Relaxed surfaces of Hf3Te4 (P63/m)

Miller indices refer to the conventional cell with roughly a = 11.0 Å, c = 3.9 Å. A slab's termination, or an adsorbate's site, needn't be the most stable one. Unless it was free, the lattice is the bulk crystal's, which may come from another functional.

A (11-20) slab (12 Hf and 16 Te atoms), relaxed in r2SCAN:
28
Lattice="3.9465 0 0 0 18.9571 0 0 0 25.9449" pbc="T T F"
Te 0.987 12.518 7.397
Te 0.987 8.637 8.488
Hf 2.96 10.709 8.577
Te 0.987 3.41 8.669
Hf 2.96 13.907 9.168
Te 0.987 15.987 9.649
Hf 0.987 5.96 9.683
Hf 2.96 3.606 10.811
Te 2.96 0.507 11.004
Te 2.96 11.801 11.113
Te 2.96 6.418 11.605
Hf 0.987 13.909 11.688
Hf 0.987 17.702 12.152
Te 0.987 3.266 12.959
Te 2.96 15.691 12.986
Hf 2.96 1.255 13.793
Hf 2.96 5.048 14.257
Te 0.987 12.539 14.34
Te 0.987 7.157 14.832
Te 0.987 18.45 14.94
Hf 0.987 15.351 15.134
Te 2.96 2.97 16.296
Hf 2.96 12.997 16.262
Hf 0.987 5.05 16.777
Te 2.96 15.547 17.276
Hf 0.987 8.248 17.368
Te 2.96 10.32 17.457
Te 2.96 6.439 18.548

A (11-20) slab with H added as an adsorbate (1 H, 24 Hf and 32 Te atoms), relaxed in r2SCAN with the first 30 atoms held:
57
Lattice="7.893 0 0 0 18.9571 0 0 0 25.9449" pbc="T T F"
Te 0.987 12.518 6.147
Te 4.933 12.518 6.147
Te 0.987 8.637 7.238
Te 4.933 8.637 7.238
Hf 2.96 10.709 7.327
Hf 6.906 10.709 7.327
Te 0.987 3.41 7.419
Te 4.933 3.41 7.419
Hf 2.96 13.907 7.918
Hf 6.906 13.907 7.918
Hf 0.987 5.96 8.433
Hf 4.933 5.96 8.433
Te 0.987 15.987 8.399
Te 4.933 15.987 8.399
Hf 2.96 3.606 9.561
Hf 6.906 3.606 9.561
Te 2.96 0.507 9.754
Te 6.906 0.507 9.754
Te 2.96 11.801 9.863
Te 6.906 11.801 9.863
Te 2.96 6.418 10.355
Te 6.906 6.418 10.355
Hf 0.987 13.909 10.438
Hf 4.933 13.909 10.438
Hf 0.987 17.702 10.902
Hf 4.933 17.702 10.902
Te 0.987 3.266 11.709
Te 4.933 3.266 11.709
Te 2.96 15.691 11.736
Te 6.906 15.691 11.736
Hf 2.983 1.263 12.532
Hf 6.883 1.263 12.532
Hf 2.961 5.028 13.013
Hf 6.905 5.028 13.013
Te 0.987 12.491 12.985
Te 4.933 12.62 13.384
Te 0.987 7.12 13.607
Te 4.933 7.12 13.601
Te 0.987 18.467 13.669
Te 4.933 18.465 13.698
Hf 0.987 15.314 13.855
Hf 4.933 15.447 13.883
Te 2.961 2.94 15.04
Te 6.905 2.94 15.04
Hf 2.64 12.971 15.144
Hf 7.226 12.971 15.144
Hf 0.987 5.007 15.545
Hf 4.933 5.007 15.546
Te 2.967 15.589 15.994
Te 6.899 15.589 15.994
Hf 4.933 8.188 16.144
H 0.986 12.558 16.084
Hf 0.987 8.184 16.157
Te 2.963 10.22 16.222
Te 6.903 10.22 16.222
Te 2.96 6.36 17.334
Te 6.906 6.36 17.334

A (11-20) slab (24 Hf and 32 Te atoms), relaxed in r2SCAN with the first 30 atoms held:
56
Lattice="7.893 0 0 0 18.9571 0 0 0 25.9449" pbc="T T F"
Te 0.987 12.518 6.147
Te 4.933 12.518 6.147
Te 0.987 8.637 7.238
Te 4.933 8.637 7.238
Hf 2.96 10.709 7.327
Hf 6.906 10.709 7.327
Te 0.987 3.41 7.419
Te 4.933 3.41 7.419
Hf 2.96 13.907 7.918
Hf 6.906 13.907 7.918
Hf 0.987 5.96 8.433
Hf 4.933 5.96 8.433
Te 0.987 15.987 8.399
Te 4.933 15.987 8.399
Hf 2.96 3.606 9.561
Hf 6.906 3.606 9.561
Te 2.96 0.507 9.754
Te 6.906 0.507 9.754
Te 2.96 11.801 9.863
Te 6.906 11.801 9.863
Te 2.96 6.418 10.355
Te 6.906 6.418 10.355
Hf 0.987 13.909 10.438
Hf 4.933 13.909 10.438
Hf 0.987 17.702 10.902
Hf 4.933 17.702 10.902
Te 0.987 3.266 11.709
Te 4.933 3.266 11.709
Te 2.96 15.691 11.736
Te 6.906 15.691 11.736
Hf 2.987 1.26 12.538
Hf 6.879 1.26 12.538
Hf 2.966 5.042 13.01
Hf 6.9 5.042 13.01
Te 0.987 12.472 12.96
Te 4.933 12.599 13.298
Te 0.987 7.137 13.594
Te 4.933 7.15 13.602
Te 4.933 18.449 13.702
Te 0.987 18.459 13.669
Hf 0.987 15.253 13.885
Hf 4.933 15.426 13.883
Te 2.961 2.955 15.038
Te 6.906 2.955 15.038
Hf 2.689 12.933 15.07
Hf 7.177 12.933 15.07
Hf 0.987 5.026 15.539
Hf 4.933 5.029 15.53
Te 2.979 15.522 16.01
Te 6.888 15.522 16.01
Hf 4.933 8.232 16.143
Hf 0.987 8.179 16.151
Te 2.929 10.266 16.283
Te 6.937 10.266 16.283
Te 2.973 6.391 17.323
Te 6.894 6.391 17.323
